Relaxed crystal structures

Bi3AsTe6 (Cm), relaxed in r2SCAN+D4:
{"group": "Cm", "cell": {"a": 21.072, "b": 4.311, "c": 7.504, "beta": 96.84}, "sites": [["As", "2a", 0.097, 0, 0.696], ["Bi", "2a", 0.5858, 0, 0.2047], ["Bi", "2a", 0.9037, 0, 0.3082], ["Bi", "2a", 0.3931, 0, 0.8061], ["Te", "2a", -0.0046, 0, -0.0026], ["Te", "2a", 0.5, 0, 0.5183], ["Te", "2a", 0.1687, 0, 0.4191], ["Te", "2a", 0.6654, 0, 0.8723], ["Te", "2a", 0.8138, 0, 0.6059], ["Te", "2a", 0.315, 0, 0.1187]]}
